Relaxed structures from a DFT study of these cases:
- a Ge dangling bond (backed by two Ge and one O) with added F near the interface of HfO2 on Ge(001)
- a Ge dangling bond (backed by two Ge and one O) near the interface of HfO2 on Ge(001)

They can include metastable forms and reference structures, such as a clean host or a free molecule. Learned potentials proposed many of the starting structures, and made any amorphous part.

A periodic cell (FGe88H3Hf37O86), relaxed in r2SCAN:
215
Lattice="11.3521 0 0 0 11.3521 0 -0.0988 -0.4446 27.7928" pbc="T T T"
Ge 0.408 2.481 0.479
Ge 8.164 5.502 0.512
Ge 5.878 7.96 0.495
Ge 2.716 0.056 0.581
Ge 10.971 8.935 0.566
Ge 8.672 0.081 0.66
Ge 5.137 3.244 0.682
Ge 3.328 5.017 0.684
Ge 9.806 7.006 1.665
Ge 7.065 9.824 1.718
Ge 4.222 1.382 1.954
Ge 10.088 1.444 2.041
Ge 1.488 4.103 1.972
Ge 4.224 6.914 1.957
Ge 1.339 9.969 1.993
Ge 6.95 4.113 2.064
Ge 11.304 5.621 3.165
Ge 8.486 8.439 3.236
Ge 5.668 11.23 3.228
Ge 2.78 8.425 3.273
Ge 8.515 2.772 3.373
Ge -0.003 -0.044 3.51
Ge 2.797 2.685 3.468
Ge 5.652 5.619 3.478
Ge 7.09 1.271 4.706
Ge 9.922 4.251 4.731
Ge 1.365 6.987 4.676
Ge 4.232 9.854 4.701
Ge 4.228 4.146 4.816
Ge 7.096 7.073 4.779
Ge 9.877 9.815 4.758
Ge 1.414 1.34 4.921
Ge 2.783 5.59 6.143
Ge 11.323 8.394 6.134
Ge 5.686 2.708 6.151
Ge 11.312 2.811 6.209
Ge 8.509 5.645 6.181
Ge 5.645 8.463 6.17
Ge 2.857 11.236 6.224
Ge 8.476 11.245 6.167
Ge 4.287 1.323 7.617
Ge 9.884 1.338 7.581
Ge 1.407 4.208 7.617
Ge 7.086 4.164 7.556
Ge 4.201 7.012 7.557
Ge 9.931 7.024 7.623
Ge 1.39 9.798 7.571
Ge 7.076 9.858 7.609
Ge -0.03 -0.113 8.963
Ge 5.685 -0.094 9.041
Ge 2.847 2.765 8.998
Ge 8.499 2.779 9.006
Ge -0.01 5.604 9.036
Ge 5.628 5.575 8.952
Ge 2.783 8.393 9.01
Ge 8.519 8.466 9.027
Ge 1.399 1.31 10.339
Ge 7.06 7.002 10.339
Ge 7.106 1.35 10.429
Ge 9.959 4.158 10.438
Ge 4.218 9.817 10.384
Ge 4.233 4.198 10.454
Ge 1.358 7.025 10.491
Ge 9.946 9.873 10.496
Ge 2.794 -0.096 11.754
Ge 0.029 2.671 11.822
Ge 5.675 2.748 11.832
Ge 8.524 5.654 11.752
Ge 5.619 8.368 11.764
Ge 8.572 0.017 11.888
Ge 2.734 5.56 11.884
Ge -0.006 8.455 11.985
Ge 7.281 4.075 13.137
Ge 7.045 9.895 13.069
Ge 4.153 1.349 13.171
Ge 4.187 6.96 13.241
Ge 1.319 4.13 13.314
Ge 1.481 9.916 13.345
Ge 10.044 1.331 13.422
Ge 9.89 6.982 13.356
Ge 5.889 5.618 14.299
Ge 5.504 -0.192 14.437
Ge 8.181 8.341 14.536
Ge 9.119 3.274 14.608
Ge 10.809 5.081 14.553
Ge 3.184 8.721 14.631
Ge 2.619 2.532 14.683
O 6.754 7.202 14.694
Ge 0.266 0.07 14.909
O 4.385 9.983 15.235
O 1.477 1.332 15.527
H 6.318 0.473 15.562
O 5.837 5.173 16.012
H 11.257 5.332 15.98
O 3.542 2.836 16.113
O 2.579 8.443 16.227
O 7.983 8.789 16.243
O 8.707 2.982 16.31
O 10.877 10.78 16.336
O 2.993 5.617 16.352
O 8.451 5.904 16.657
Hf 6.563 7.088 16.851
O 0.004 7.895 17.012
O 4.941 8.037 17.193
O 4.313 0.521 17.332
Hf 1.822 6.886 17.427
O 8.072 0.471 17.473
O 5.767 3.001 17.495
Hf 7.48 4.152 17.461
Hf 3.971 4.382 17.543
O 2.069 10.629 17.531
Hf 4.009 9.787 17.566
Hf 2.413 1.29 17.72
O 0.246 5.625 17.908
Hf 6.199 1.078 17.955
Hf 0.238 9.692 18.039
O 2.182 3.314 18.097
Hf 8.159 9.798 18.142
Hf 9.813 6.695 18.184
O 6.094 10.255 18.177
O 5.824 5.595 18.356
Hf 9.721 1.528 18.492
O 7.595 7.679 18.512
O 0.485 1.183 18.569
O 9.844 8.598 18.826
O 9.848 10.875 18.836
O 2.79 5.658 18.889
O 1.862 8.313 18.894
O 8.016 2.678 18.963
O 10.444 3.453 18.952
O 8.312 5.222 18.958
Hf 0.885 4.254 19.285
O 3.947 9.87 19.58
O 2.871 1.104 19.749
O 5.744 0.947 19.853
O 4.234 3.738 19.853
Hf 6.774 6.411 19.923
O 0.578 10.197 20.058
O 7.741 10.166 20.114
O 10.227 6.119 20.163
Hf 9.05 3.984 20.458
O 5.963 8.143 20.494
O 10.06 1.364 20.59
Hf 5.743 10.224 20.582
Hf 0.979 0.842 20.658
O 1.247 2.86 20.816
Hf 3.396 5.414 20.843
Hf 2.413 9.085 20.756
Hf 4.421 2.066 20.886
Hf 9.572 10.377 20.945
O 1.237 5.433 21.008
O 7.842 5.4 21.321
O 3.342 7.34 21.33
O 5.362 5.761 21.458
O 10.447 3.895 21.901
Hf 10.979 6.738 21.921
O 9.534 8.556 21.871
O 4.174 9.531 22.043
O 2.018 10.83 21.988
O 8.053 2.985 22.05
O 0.896 8.314 22.141
O 5.433 0.312 22.213
O 10.91 -0.134 22.344
O 8.371 0.118 22.34
Hf 5.175 7.742 22.381
O 3.217 1.74 22.476
O 5.337 3.135 22.478
O 3.037 4.383 22.532
Hf 1.01 3.877 22.619
Hf 9.668 1.817 22.732
O 6.755 9.217 22.694
Hf 6.771 4.479 22.76
Hf 3.655 -0.13 23.294
O 9.538 6.437 23.335
O 6.795 6.672 23.346
O 0.357 2.036 23.387
O 0.612 5.694 23.523
Hf 0.605 9.882 23.451
Hf 8.384 8.201 23.618
Hf 6.818 -0.189 23.731
Hf 3.869 3.198 23.966
O 4.703 7.538 24.323
O 2.435 9.881 24.321
O 9.562 3.375 24.415
O 10.3 9.084 24.386
O 9.238 0.945 24.601
O 5.016 10.433 24.613
O 6.679 1.636 24.717
O 1.876 3.684 24.66
O 7.402 4.516 24.721
O 4.905 4.733 24.748
O 3.114 1.392 24.92
O 7.952 9.864 24.897
Hf 9.395 5.368 25.034
O 0.268 -0.139 25.134
Hf 1.14 1.713 25.231
Hf 6.109 6.31 25.278
Hf 1.448 5.697 25.439
O 8.139 6.984 25.453
O 2.343 7.416 25.544
Hf 3.704 8.864 25.54
Hf 8.224 2.45 25.602
Hf 9.7 10.613 25.588
O 10.989 5.686 26.165
O 11.2 2.47 26.647
O 5.254 7.811 26.653
F 0.313 8.275 26.844
O 2.58 4.909 26.927
O 8.46 0.617 26.976
O 8.614 4.084 26.955
H 5.515 2.408 27.062
O 3.391 9.918 27.249
O 1.569 0.875 27.585
O 6.697 6.049 27.612
O 9.779 9.804 27.634

A periodic cell (FGe88H3Hf37O86), relaxed in r2SCAN:
215
Lattice="11.3521 0 0 0 11.3521 0 -0.0988 -0.4446 27.7928" pbc="T T T"
Ge 8.199 5.496 0.427
Ge 0.494 2.467 0.515
Ge 10.421 6.606 0.543
Ge 5.933 7.98 0.478
Ge 11.073 9.011 0.452
Ge 2.753 0.031 0.575
Ge 8.662 0.081 0.655
Ge 5.232 3.251 0.69
Ge 3.403 4.977 0.793
Ge 7.178 9.759 1.773
Ge 4.314 1.349 1.921
Ge 10.123 1.432 2.015
Ge 4.299 6.924 1.963
Ge 1.367 9.979 2.017
Ge 1.613 3.996 2.065
Ge 7.03 4.165 2.075
Ge 0.024 5.625 2.943
Ge 8.774 8.283 3.045
Ge 5.74 11.194 3.21
Ge 2.828 8.423 3.262
Ge 8.575 2.78 3.354
Ge 0.007 -0.047 3.527
Ge 2.927 2.602 3.516
Ge 5.737 5.66 3.501
Ge 9.996 4.304 4.635
Ge 1.37 6.971 4.593
Ge 7.133 1.279 4.684
Ge 7.234 7.161 4.7
Ge 9.852 9.783 4.712
Ge 4.277 9.86 4.69
Ge 4.307 4.156 4.811
Ge 1.458 1.314 4.924
Ge 8.52 -0.098 6.143
Ge 5.746 2.715 6.149
Ge 2.81 5.594 6.095
Ge 8.565 5.666 6.12
Ge -0.002 8.399 6.08
Ge 5.714 8.463 6.125
Ge 0.011 2.841 6.156
Ge 2.894 11.218 6.23
Ge 9.93 1.357 7.542
Ge 7.157 4.18 7.525
Ge 4.249 7.019 7.511
Ge 4.33 1.325 7.601
Ge 1.454 4.213 7.59
Ge 9.98 7.023 7.59
Ge 1.423 9.772 7.552
Ge 7.113 9.868 7.585
Ge 0.007 -0.112 8.931
Ge 5.67 5.575 8.916
Ge 5.721 -0.096 9.028
Ge 2.885 2.764 8.98
Ge 8.548 2.786 8.986
Ge 0.035 5.606 9.011
Ge 2.829 8.385 8.992
Ge 8.558 8.465 8.995
Ge 1.434 1.305 10.324
Ge 7.091 7.008 10.315
Ge 7.14 1.356 10.407
Ge 4.273 4.203 10.432
Ge 10.005 4.163 10.419
Ge 4.249 9.822 10.377
Ge 1.399 7.021 10.475
Ge 9.974 9.878 10.471
Ge 8.561 5.659 11.725
Ge 2.823 -0.094 11.759
Ge 0.06 2.664 11.809
Ge 5.705 2.747 11.817
Ge 5.648 8.367 11.754
Ge 8.594 0.017 11.872
Ge 2.771 5.557 11.875
Ge 0.023 8.455 11.959
Ge 7.324 4.073 13.108
Ge 7.066 9.899 13.064
Ge 4.182 1.359 13.181
Ge 4.216 6.96 13.241
Ge 1.351 4.122 13.305
Ge 9.918 6.986 13.338
Ge 1.5 9.903 13.339
Ge 10.065 1.328 13.409
Ge 5.937 5.612 14.274
Ge 5.513 -0.203 14.442
Ge 10.838 5.082 14.535
Ge 8.207 8.347 14.527
Ge 9.146 3.273 14.603
Ge 2.626 2.524 14.704
O 6.777 7.21 14.678
Ge 3.186 8.704 14.652
Ge 0.269 0.053 14.894
O 4.365 9.997 15.243
O 1.475 1.314 15.529
H 6.313 0.45 15.585
O 5.906 5.16 15.989
H 11.286 5.34 15.961
O 3.458 2.821 16.201
O 7.989 8.785 16.24
O 8.716 2.987 16.313
O 2.571 8.432 16.253
O 10.877 10.776 16.33
O 3.011 5.619 16.455
O 8.461 5.917 16.653
Hf 6.555 7.09 16.826
O -0.015 7.892 17.021
O 4.957 8.068 17.167
O 4.294 0.534 17.359
Hf 7.463 4.16 17.426
O 8.047 0.47 17.459
O 5.739 3.014 17.519
Hf 1.793 6.886 17.47
Hf 3.921 4.352 17.643
Hf 4.001 9.802 17.57
O 2.056 10.631 17.556
Hf 2.382 1.304 17.712
O 0.219 5.622 17.936
Hf 6.186 1.09 17.972
Hf 0.217 9.698 18.042
Hf 8.135 9.795 18.128
O 2.117 3.315 18.188
Hf 9.789 6.701 18.167
O 6.074 10.265 18.194
O 5.771 5.602 18.347
Hf 9.701 1.527 18.463
O 7.574 7.669 18.505
O 0.463 1.169 18.578
O 9.82 8.6 18.828
O 9.825 10.877 18.808
O 8.287 5.203 18.942
O 1.814 8.31 18.928
O 7.99 2.656 18.953
O 10.428 3.443 18.973
O 2.696 5.648 18.997
Hf 0.834 4.293 19.372
O 3.922 9.855 19.59
O 2.842 1.107 19.767
O 5.728 0.945 19.871
O 4.194 3.743 19.898
Hf 6.731 6.407 19.899
O 7.729 10.148 20.104
O 0.523 10.195 20.084
O 10.208 6.119 20.163
Hf 8.999 3.941 20.448
O 5.924 8.132 20.486
O 10.03 1.349 20.576
Hf 5.733 10.215 20.585
Hf 0.959 0.855 20.65
Hf 2.384 9.083 20.775
Hf 4.391 2.045 20.904
O 1.226 2.875 20.889
Hf 3.353 5.4 20.931
Hf 9.566 10.38 20.914
O 1.163 5.456 21.181
O 7.791 5.37 21.284
O 3.303 7.336 21.355
O 5.321 5.765 21.474
O 9.517 8.55 21.848
O 10.404 3.847 21.904
Hf 10.899 6.749 21.912
O 4.14 9.528 22.05
O 1.984 10.828 22.006
O 8.013 2.961 22.055
O 5.401 0.307 22.224
O 0.863 8.289 22.183
O 8.334 0.104 22.305
O 10.875 -0.117 22.354
Hf 5.147 7.748 22.385
O 3.206 1.735 22.51
O 5.289 3.155 22.468
O 2.968 4.411 22.644
Hf 9.653 1.794 22.724
Hf 0.946 3.867 22.721
Hf 6.74 4.481 22.739
O 6.723 9.233 22.662
O 9.412 6.408 23.235
Hf 3.632 -0.15 23.315
O 6.775 6.695 23.333
O 0.344 2.035 23.454
Hf 0.572 9.887 23.459
Hf 8.347 8.199 23.587
Hf 6.816 -0.182 23.718
O 0.258 5.529 23.851
Hf 3.879 3.172 24.004
O 4.682 7.495 24.323
O 2.398 9.849 24.345
O 9.562 3.316 24.428
O 10.261 9.065 24.364
O 9.12 0.895 24.557
O 7.469 4.548 24.643
O 4.987 10.382 24.615
O 6.573 1.649 24.692
O 1.906 3.676 24.761
O 4.96 4.694 24.785
O 3.126 1.365 24.944
Hf 9.453 5.323 24.927
O 7.901 9.829 24.887
O 0.205 -0.127 25.133
Hf 1.159 1.679 25.295
Hf 6.136 6.301 25.279
O 8.205 6.937 25.418
O 2.355 7.286 25.527
Hf 3.704 8.833 25.535
Hf 8.152 2.413 25.579
Hf 1.434 5.625 25.61
Hf 9.65 10.59 25.577
O 10.896 5.737 26.543
O 5.282 7.815 26.631
O -0.045 2.557 26.699
F 0.483 8.641 26.721
O 8.537 3.98 26.892
O 8.437 0.612 26.952
H 5.592 2.443 27.056
O 2.487 4.915 27.106
O 3.397 9.858 27.248
O 1.591 0.825 27.547
O 6.711 6.041 27.559
O 9.764 9.811 27.596

A periodic cell (FGe88H3Hf37O86), relaxed in r2SCAN:
215
Lattice="11.3521 0 0 0 11.3521 0 -0.0988 -0.4446 27.7928" pbc="T T T"
Ge 0.423 2.374 0.526
Ge 5.87 7.877 0.518
Ge 5.066 3.13 0.639
Ge 8.155 5.452 0.559
Ge 8.764 11.089 0.591
Ge 2.641 11.263 0.614
Ge 3.284 4.945 0.773
Ge 9.843 6.908 1.649
Ge 7.079 9.69 1.748
Ge 1.23 9.612 1.754
Ge 4.183 1.264 1.94
Ge 10.108 1.201 1.98
Ge 6.921 3.966 2.002
Ge 4.262 6.799 2.008
Ge 1.492 3.963 2.052
Ge 11.311 5.517 3.17
Ge 2.782 8.345 3.223
Ge 8.536 8.334 3.23
Ge 5.676 11.143 3.211
Ge 8.529 2.605 3.28
Ge 0.079 11.076 3.393
Ge 2.834 2.563 3.512
Ge 5.697 5.476 3.481
Ge 7.107 1.171 4.687
Ge 9.921 4.101 4.681
Ge 1.395 6.896 4.656
Ge 4.248 9.741 4.675
Ge 9.916 9.721 4.74
Ge 4.253 4.046 4.837
Ge 7.143 6.947 4.761
Ge 1.42 1.161 4.87
Ge 2.8 5.503 6.138
Ge -0.004 8.294 6.121
Ge 5.678 8.357 6.139
Ge 8.504 11.149 6.145
Ge 5.716 2.609 6.152
Ge -0.02 2.669 6.156
Ge 8.542 5.516 6.161
Ge 2.885 11.123 6.211
Ge 4.225 6.929 7.547
Ge 4.304 1.226 7.606
Ge 9.9 1.246 7.569
Ge 1.419 4.095 7.581
Ge 7.107 4.073 7.554
Ge 9.955 6.919 7.603
Ge 1.409 9.704 7.562
Ge 7.099 9.761 7.588
Ge 5.651 5.496 8.944
Ge 2.867 2.681 8.986
Ge 8.525 2.698 8.999
Ge 0.016 5.507 9.015
Ge 2.809 8.316 9.004
Ge 8.542 8.371 9.012
Ge -0.007 11.156 8.952
Ge 5.711 11.171 9.028
Ge 1.412 1.239 10.335
Ge 7.075 6.925 10.341
Ge 7.123 1.28 10.419
Ge 4.253 4.128 10.446
Ge 9.976 4.089 10.431
Ge 4.234 9.752 10.381
Ge 1.377 6.945 10.472
Ge 9.963 9.796 10.483
Ge 2.816 -0.149 11.758
Ge 0.042 2.611 11.817
Ge 5.705 2.691 11.834
Ge 8.546 5.585 11.759
Ge 5.632 8.305 11.761
Ge 8.591 -0.045 11.874
Ge 2.759 5.504 11.877
Ge 0.015 8.385 11.972
Ge 7.056 9.845 13.053
Ge 4.175 1.308 13.177
Ge 7.304 4.019 13.168
Ge 1.335 4.081 13.298
Ge 4.193 6.917 13.252
Ge 1.494 9.859 13.337
Ge 10.048 1.286 13.42
Ge 9.906 6.93 13.358
Ge 5.911 5.588 14.303
Ge 5.522 11.113 14.431
Ge 8.196 8.311 14.529
Ge 10.842 5.038 14.559
Ge 2.635 2.507 14.681
Ge 9.154 3.229 14.653
O 6.755 7.188 14.691
Ge 3.188 8.687 14.654
Ge 0.279 0.037 14.88
O 4.383 9.963 15.242
O 1.481 1.307 15.511
H 6.336 0.421 15.559
O 5.857 5.173 16.025
H 11.292 5.298 15.985
O 3.461 2.844 16.175
O 7.974 8.79 16.231
O 2.564 8.465 16.258
O 10.878 10.787 16.32
O 8.783 2.979 16.392
O 2.993 5.653 16.429
O 8.439 5.918 16.658
Hf 6.54 7.11 16.844
O -0.013 7.921 17.02
O 4.931 8.064 17.209
O 4.29 0.548 17.318
O 8.037 0.508 17.426
O 5.747 3.032 17.511
Hf 7.472 4.184 17.453
Hf 1.792 6.921 17.47
Hf 3.934 4.398 17.61
Hf 3.994 9.818 17.575
O 2.054 10.672 17.557
Hf 2.388 1.343 17.686
Hf 6.168 1.099 17.939
O 0.216 5.664 17.948
Hf 0.218 9.736 18.032
Hf 8.14 9.843 18.108
O 2.135 3.361 18.16
Hf 9.784 6.751 18.171
O 6.077 10.284 18.163
Hf 9.697 1.598 18.409
O 5.793 5.625 18.366
O 7.589 7.696 18.505
O 0.467 1.248 18.553
O 9.815 8.67 18.789
O 9.83 10.953 18.778
O 1.822 8.364 18.924
O 7.991 2.685 18.979
O 10.421 3.502 18.977
O 8.296 5.23 18.963
O 2.714 5.697 18.969
Hf 0.847 4.315 19.353
O 3.942 9.912 19.592
O 2.852 1.165 19.739
O 5.724 0.981 19.843
O 4.199 3.805 19.873
Hf 6.75 6.442 19.914
O 7.744 10.241 20.082
O 0.517 10.263 20.071
O 10.184 6.252 20.159
Hf 8.984 3.952 20.466
O 5.947 8.184 20.475
Hf 0.973 0.927 20.623
O 10.035 1.415 20.558
Hf 5.759 10.271 20.599
Hf 2.395 9.157 20.766
Hf 4.405 2.11 20.873
O 1.243 2.937 20.891
Hf 3.359 5.471 20.901
Hf 9.586 10.491 20.884
O 1.155 5.526 21.137
O 7.783 5.381 21.3
O 3.311 7.405 21.348
O 5.32 5.827 21.468
O 9.53 8.661 21.801
O 10.417 3.887 21.88
Hf 10.92 6.865 21.884
O 2.003 10.911 21.985
O 8.04 3.016 22.146
O 4.148 9.601 22.053
O 5.413 0.404 22.207
O 0.889 8.384 22.169
O 10.907 -0.022 22.338
O 8.372 0.198 22.323
O 5.299 3.223 22.429
Hf 5.157 7.813 22.362
O 3.222 1.821 22.488
O 2.959 4.489 22.612
O 6.715 9.348 22.597
Hf 9.714 1.858 22.714
Hf 0.937 3.972 22.721
Hf 6.731 4.551 22.789
O 9.422 6.545 23.205
Hf 3.643 -0.055 23.294
O 6.808 6.77 23.291
O 0.379 2.125 23.451
Hf 8.337 8.347 23.511
Hf 0.6 9.98 23.462
Hf 6.825 -0.002 23.71
O 0.296 5.681 23.793
Hf 3.875 3.268 23.959
O 4.819 7.681 24.335
O 10.274 9.15 24.311
O 2.436 9.951 24.345
O 9.731 3.59 24.469
O 9.201 1.106 24.604
O 5.053 4.802 24.631
O 5.022 10.533 24.614
O 6.668 1.82 24.691
O 7.559 4.66 24.701
O 1.91 3.801 24.76
O 7.922 9.98 24.788
O 3.135 1.477 24.924
Hf 9.534 5.598 24.935
O 0.23 -0.034 25.102
Hf 1.166 1.775 25.291
Hf 6.189 6.423 25.271
O 8.183 7.122 25.385
O 2.484 7.387 25.422
Hf 8.261 2.717 25.504
Hf 3.786 8.981 25.529
Hf 9.66 10.684 25.547
Hf 1.463 5.824 25.562
O 10.966 6.471 26.374
F 0.641 8.874 26.611
O -0.058 2.562 26.726
O 5.255 7.801 26.679
O 8.522 0.397 27.003
H 5.426 2.325 27.006
O 8.695 4.109 26.984
O 2.381 5.081 27.137
O 3.489 9.935 27.256
O 9.678 9.425 27.369
O 1.565 0.789 27.577
O 6.747 6.034 27.569
Ge 10.881 7.973 27.664

A periodic cell (FGe88H3Hf37O86), relaxed in HSE06:
215
Lattice="11.3521 0 0 0 11.3521 0 -0.0988 -0.4446 27.7928" pbc="T T T"
Ge 0.417 2.469 0.494
Ge 8.159 5.505 0.515
Ge 5.879 7.963 0.497
Ge 2.716 0.046 0.589
Ge 10.971 8.926 0.591
Ge 8.688 0.059 0.665
Ge 5.122 3.25 0.695
Ge 3.316 5.024 0.695
Ge 9.802 7 1.683
Ge 7.067 9.82 1.725
Ge 4.218 1.378 1.961
Ge 10.091 1.435 2.049
Ge 1.487 4.096 1.986
Ge 4.229 6.914 1.965
Ge 1.341 9.965 2.009
Ge 6.948 4.114 2.067
Ge 11.301 5.616 3.173
Ge 8.482 8.434 3.246
Ge 5.671 11.229 3.231
Ge 2.782 8.42 3.281
Ge 8.515 2.768 3.372
Ge -0.001 -0.046 3.524
Ge 2.798 2.679 3.477
Ge 5.653 5.616 3.483
Ge 7.092 1.269 4.706
Ge 9.92 4.247 4.734
Ge 1.365 6.981 4.679
Ge 4.234 9.852 4.703
Ge 4.23 4.142 4.819
Ge 7.095 7.07 4.786
Ge 9.876 9.81 4.763
Ge 1.413 1.338 4.932
Ge 2.783 5.587 6.143
Ge 11.325 8.389 6.135
Ge 5.689 2.705 6.151
Ge 11.31 2.811 6.212
Ge 8.509 5.642 6.184
Ge 5.644 8.463 6.173
Ge 2.86 11.232 6.228
Ge 8.477 11.245 6.168
Ge 4.289 1.322 7.618
Ge 9.884 1.337 7.582
Ge 1.408 4.207 7.616
Ge 7.086 4.162 7.556
Ge 4.2 7.012 7.556
Ge 9.933 7.021 7.625
Ge 1.391 9.795 7.571
Ge 7.075 9.859 7.606
Ge 5.626 5.574 8.946
Ge -0.03 -0.115 8.959
Ge 5.686 -0.096 9.042
Ge 2.846 2.764 8.994
Ge 8.5 2.779 9.006
Ge -0.005 5.603 9.036
Ge 2.784 8.391 9.011
Ge 8.521 8.469 9.021
Ge 1.4 1.307 10.335
Ge 7.06 7.006 10.325
Ge 7.108 1.349 10.426
Ge 4.229 4.2 10.447
Ge 9.963 4.157 10.434
Ge 4.219 9.817 10.384
Ge 1.361 7.023 10.492
Ge 9.946 9.873 10.491
Ge 8.53 5.666 11.731
Ge 2.794 -0.097 11.752
Ge 0.029 2.667 11.817
Ge 5.668 2.748 11.817
Ge 5.623 8.366 11.758
Ge 8.576 0.018 11.883
Ge 2.738 5.56 11.887
Ge -0.005 8.457 11.977
Ge 7.277 4.085 13.095
Ge 7.046 9.896 13.06
Ge 4.151 1.355 13.165
Ge 4.195 6.962 13.241
Ge 1.319 4.124 13.309
Ge 9.888 6.99 13.344
Ge 1.477 9.914 13.341
Ge 10.044 1.33 13.419
Ge 5.909 5.625 14.29
Ge 5.5 -0.192 14.424
Ge 10.795 5.076 14.53
Ge 8.185 8.349 14.532
Ge 9.093 3.281 14.569
Ge 3.183 8.719 14.63
Ge 2.61 2.524 14.684
O 6.773 7.202 14.68
Ge 0.265 0.065 14.908
O 4.37 9.995 15.21
H 6.321 0.465 15.547
O 1.471 1.324 15.512
O 5.87 5.174 15.993
H 11.242 5.324 15.959
O 3.518 2.827 16.118
O 2.593 8.431 16.226
O 7.991 8.795 16.233
O 8.638 3.006 16.251
O 10.893 10.755 16.328
O 3.004 5.608 16.362
O 8.464 5.918 16.66
Hf 6.577 7.093 16.839
O 0.024 7.874 17.002
O 4.97 8.066 17.154
O 4.32 0.526 17.334
Hf 1.825 6.876 17.424
O 8.084 0.472 17.495
O 5.758 3.006 17.501
Hf 7.467 4.16 17.452
O 2.079 10.627 17.522
Hf 3.96 4.367 17.554
Hf 4.023 9.796 17.55
Hf 2.413 1.282 17.722
O 0.25 5.608 17.903
Hf 6.206 1.085 17.963
Hf 0.248 9.674 18.037
O 2.185 3.303 18.108
Hf 8.167 9.794 18.15
Hf 9.823 6.678 18.168
O 6.098 10.271 18.187
O 5.827 5.606 18.34
Hf 9.722 1.516 18.53
O 7.583 7.69 18.509
O 0.482 1.183 18.572
O 9.844 8.588 18.769
O 2.782 5.646 18.895
O 1.853 8.298 18.893
O 9.852 10.862 18.869
O 8.016 2.689 18.95
O 10.439 3.448 18.958
O 8.308 5.23 18.951
Hf 0.884 4.245 19.288
O 3.947 9.854 19.563
O 2.871 1.102 19.751
O 5.736 0.955 19.855
O 4.232 3.743 19.862
Hf 6.77 6.419 19.913
O 0.616 10.198 20.042
O 7.733 10.172 20.119
O 10.228 6.115 20.164
Hf 9.047 4.002 20.454
O 5.969 8.149 20.505
O 10.045 1.362 20.602
Hf 5.732 10.228 20.566
Hf 0.984 0.832 20.654
Hf 2.415 9.085 20.746
O 1.239 2.853 20.82
Hf 3.392 5.418 20.846
Hf 4.418 2.072 20.893
O 1.234 5.424 21.008
Hf 9.542 10.41 20.981
O 7.831 5.41 21.311
O 3.342 7.341 21.338
O 5.359 5.77 21.45
O 10.441 3.888 21.903
Hf 10.98 6.743 21.92
O 9.537 8.577 21.881
O 8.052 3.005 22.044
O 4.179 9.539 22.027
O 2.02 10.826 21.988
O 0.894 8.319 22.132
O 5.431 0.31 22.213
O 10.924 -0.122 22.339
O 8.371 0.139 22.363
Hf 5.175 7.748 22.379
O 3.219 1.738 22.479
O 5.335 3.138 22.484
O 3.033 4.377 22.526
Hf 1.007 3.884 22.616
Hf 9.666 1.845 22.744
O 6.761 9.218 22.713
Hf 6.764 4.491 22.754
Hf 3.652 -0.133 23.29
O 9.539 6.449 23.336
O 6.786 6.674 23.341
O 0.349 2.056 23.4
Hf 0.608 9.884 23.444
O 0.613 5.7 23.515
Hf 8.388 8.207 23.626
Hf 6.802 -0.2 23.739
Hf 3.862 3.204 23.964
O 4.71 7.55 24.326
O 2.438 9.875 24.313
O 9.54 3.382 24.417
O 10.307 9.094 24.389
O 9.276 0.961 24.62
O 5.008 10.44 24.614
O 6.706 1.618 24.738
O 1.875 3.694 24.661
O 7.39 4.535 24.715
O 4.897 4.737 24.746
O 3.107 1.404 24.916
O 7.967 9.879 24.897
Hf 9.376 5.373 25.03
O 0.283 -0.141 25.132
Hf 1.135 1.719 25.231
Hf 6.103 6.312 25.271
Hf 1.44 5.698 25.442
O 8.129 6.995 25.444
O 2.344 7.412 25.537
Hf 3.696 8.858 25.545
Hf 8.238 2.435 25.62
Hf 9.712 10.619 25.592
O 10.975 5.677 26.146
O 11.211 2.457 26.667
O 5.247 7.806 26.661
O 2.554 4.924 26.948
F 0.325 8.226 26.888
O 8.473 0.597 26.989
O 8.6 4.091 26.956
H 5.491 2.408 27.075
O 3.384 9.914 27.253
O 1.566 0.86 27.614
O 6.709 6.067 27.627
O 9.791 9.787 27.642
